Relaxed surfaces of Ni13Zn3 (I4/mmm)

Miller indices refer to the conventional cell with roughly a = 5.0 Å, c = 14.1 Å. A slab's termination, or an adsorbate's site, needn't be the most stable one. Unless it was free, the lattice is the bulk crystal's, which may come from another functional.

A (102) slab (78 Ni and 18 Zn atoms, net moment 45.9 μB), relaxed in r2SCAN:
96
Lattice="5.0013 0 0 0 17.1536 0 0 0 24.1895" pbc="T T F"
Zn 2.501 1.45 6.859
Zn 2.501 5.723 6.878
Zn 2.501 14.304 6.893
Ni 0 1.426 7.087
Ni 1.235 3.585 7.066
Ni 3.766 3.585 7.066
Ni 0 5.755 7.094
Ni 1.255 7.892 7.058
Ni 3.746 7.892 7.058
Ni 0 10.033 7.057
Ni 2.501 10.007 7.077
Ni 1.249 12.13 7.069
Ni 3.752 12.13 7.069
Ni 0 14.3 7.074
Ni 1.233 16.467 7.095
Ni 3.768 16.467 7.095
Ni 2.501 0.018 9.029
Ni 1.256 2.114 9.039
Ni 3.745 2.114 9.039
Ni 2.501 4.273 9.016
Ni 1.273 10.711 9.036
Ni 3.729 10.711 9.036
Ni 2.501 12.913 9.048
Ni 1.252 15.023 9.04
Ni 3.749 15.023 9.04
Zn 0 4.276 9.08
Ni 1.277 6.417 9.052
Ni 3.724 6.417 9.052
Zn 0 8.57 9.072
Ni 2.501 8.568 9.05
Zn 0 12.862 9.082
Ni 0 17.145 9.084
Ni 1.238 0.68 11.059
Ni 3.763 0.68 11.059
Ni 0 2.846 11.093
Zn 2.501 2.831 11.076
Ni 1.269 4.997 11.078
Ni 3.733 4.997 11.078
Ni 0 7.109 11.074
Ni 2.501 7.118 11.061
Ni 1.268 9.239 11.089
Ni 3.733 9.239 11.089
Ni 0 11.368 11.062
Zn 2.501 11.415 11.076
Ni 1.239 13.561 11.108
Ni 3.763 13.561 11.108
Ni 0 15.687 11.087
Zn 2.501 15.7 11.075
Zn 0 1.371 13.114
Ni 2.501 1.356 13.097
Ni 1.262 3.523 13.131
Ni 3.739 3.523 13.131
Zn 0 5.656 13.114
Ni 2.501 5.669 13.102
Ni 1.262 7.794 13.082
Ni 3.739 7.794 13.082
Zn 0 9.941 13.113
Ni 2.501 9.988 13.128
Ni 1.232 12.117 13.101
Ni 3.769 12.117 13.101
Ni 0 14.238 13.129
Ni 2.501 14.246 13.115
Ni 1.232 16.359 13.111
Ni 3.769 16.359 13.111
Ni 2.501 4.211 15.105
Ni 1.249 6.333 15.15
Ni 3.753 6.333 15.15
Ni 0 8.442 15.142
Zn 2.501 8.494 15.108
Ni 0 12.788 15.14
Zn 2.501 12.786 15.118
Ni 1.224 14.939 15.138
Ni 3.778 14.939 15.138
Zn 2.501 17.08 15.109
Ni 1.245 2.088 15.151
Ni 3.757 2.088 15.151
Ni 0 4.184 15.16
Ni 1.228 10.644 15.153
Ni 3.773 10.644 15.153
Ni 0 17.083 15.173
Ni 1.265 0.617 17.124
Ni 3.736 0.617 17.124
Ni 2.501 2.777 17.102
Ni 1.268 4.889 17.094
Ni 3.734 4.889 17.094
Ni 2.501 7.055 17.116
Ni 1.251 9.225 17.12
Ni 3.75 9.225 17.12
Ni 0 11.349 17.112
Ni 2.501 11.323 17.132
Ni 1.246 13.463 17.131
Ni 3.756 13.463 17.131
Ni 2.501 15.601 17.095
Zn 0 2.753 17.33
Zn 0 7.051 17.296
Zn 0 15.633 17.312

A (101) slab (39 Ni and 9 Zn atoms, net moment 22.6 μB), relaxed in r2SCAN with the first 16 atoms held:
48
Lattice="5.0013 0 0 -2.5007 7.4028 0 0 0 27.4918" pbc="T T F"
Zn 0 4.869 11.697
Ni 2.501 4.869 11.697
Ni 1.268 2.815 12.307
Ni 3.733 2.815 12.307
Zn 0 0.745 12.874
Ni 2.501 0.703 12.859
Ni -1.268 6.066 13.474
Ni 1.268 6.066 13.474
Ni 0 4.024 14.051
Ni 2.501 4.024 14.051
Ni 1.268 1.982 14.628
Ni 3.733 1.982 14.628
Zn 0 7.303 15.228
Ni 2.501 7.345 15.243
Ni -1.268 5.233 15.795
Ni 1.268 5.233 15.795
Zn 0 6.59 7.005
Ni 2.501 6.508 7.179
Ni -1.256 4.514 7.653
Ni 1.256 4.514 7.653
Zn 0 2.383 8.006
Ni 2.501 2.436 8.192
Ni 1.249 0.404 8.761
Ni 3.753 0.404 8.761
Ni 0 5.737 9.348
Ni 2.501 5.722 9.378
Ni 1.248 3.652 9.914
Ni 3.754 3.652 9.914
Ni 0 1.631 10.513
Zn 2.501 1.593 10.541
Ni -1.265 6.92 11.093
Ni 1.265 6.92 11.093
Zn 0 3.177 16.403
Ni 2.501 3.191 16.383
Ni 1.269 1.137 17.009
Ni 3.732 1.137 17.009
Ni 0 6.43 17.602
Zn 2.501 6.47 17.554
Ni -1.251 4.388 18.165
Ni 1.251 4.388 18.165
Ni 2.501 2.318 18.742
Ni 0 2.301 18.781
Ni 1.243 0.31 19.313
Ni 3.759 0.31 19.313
Ni 2.501 5.648 19.863
Zn 0 5.702 20.059
Ni 1.256 3.595 20.348
Ni 3.745 3.595 20.348

A (103) slab (39 Ni and 9 Zn atoms, net moment 23.1 μB), relaxed in r2SCAN with the first 20 atoms held:
48
Lattice="5.0013 0 0 -2.5007 10.2385 0 0 0 23.7422" pbc="T T F"
Ni 0 3.418 9.912
Zn 2.501 3.448 9.945
Ni -1.233 5.547 10.394
Ni 1.233 5.547 10.394
Ni 0 7.651 10.796
Zn 2.501 7.651 10.796
Ni -1.233 9.755 11.198
Ni 1.233 9.755 11.198
Zn 0 1.616 11.647
Ni 2.501 1.646 11.68
Ni 1.233 3.74 12.071
Ni 3.769 3.74 12.071
Ni 0 5.819 12.498
Ni 2.501 5.819 12.498
Ni -1.233 7.897 12.924
Ni 1.233 7.897 12.924
Zn 0 10.022 13.349
Ni 2.501 9.992 13.316
Ni 1.233 1.882 13.797
Ni 3.769 1.882 13.797
Ni -1.266 9.265 7.125
Ni 1.266 9.265 7.125
Zn 0 1.143 7.24
Ni 2.501 1.058 7.466
Ni 1.264 3.174 7.861
Ni 3.737 3.174 7.861
Zn 0 5.301 8.117
Ni 2.501 5.285 8.315
Ni -1.252 7.372 8.66
Ni 1.252 7.372 8.66
Ni 0 9.454 9.136
Ni 2.501 9.477 9.107
Ni 1.249 1.322 9.516
Ni 3.752 1.322 9.516
Ni 0 4.002 14.191
Zn 2.501 4.003 14.182
Ni -1.23 6.134 14.586
Ni 1.23 6.134 14.586
Ni 0 8.248 15.091
Zn 2.501 8.237 15.171
Ni 1.256 0.123 15.451
Ni 3.746 0.123 15.451
Ni 0 2.18 15.846
Ni 2.501 2.153 15.866
Ni 1.233 4.21 16.283
Ni 3.768 4.21 16.283
Ni 2.501 6.193 16.592
Zn 0 6.341 16.726

A (001) slab (26 Ni and 6 Zn atoms, net moment 14.9 μB), relaxed in r2SCAN with the first 16 atoms held:
32
Lattice="5.0013 0 0 0 5.0013 0 0 0 26.203" pbc="T T F"
Ni 0 0 10.518
Ni 2.501 0 10.518
Ni 0 2.501 10.518
Zn 2.501 2.501 10.518
Ni 1.233 1.233 12.245
Ni 3.769 1.233 12.245
Ni 1.233 3.769 12.245
Ni 3.769 3.769 12.245
Ni 0 0 14.047
Zn 2.501 0 14.002
Zn 0 2.501 14.002
Ni 2.501 2.501 13.958
Ni 1.268 1.268 15.759
Ni 3.733 1.268 15.759
Ni 1.268 3.733 15.759
Ni 3.733 3.733 15.759
Zn 2.501 0 6.972
Zn 0 2.501 6.972
Ni 0 0 7.105
Ni 2.501 2.501 7.192
Ni 1.232 1.232 8.785
Ni 3.769 1.232 8.785
Ni 1.232 3.769 8.785
Ni 3.769 3.769 8.785
Zn 0 0 17.456
Ni 2.501 0 17.52
Ni 0 2.501 17.52
Ni 2.501 2.501 17.506
Ni 1.248 1.248 19.172
Ni 3.753 1.248 19.172
Ni 1.248 3.753 19.172
Ni 3.753 3.753 19.172
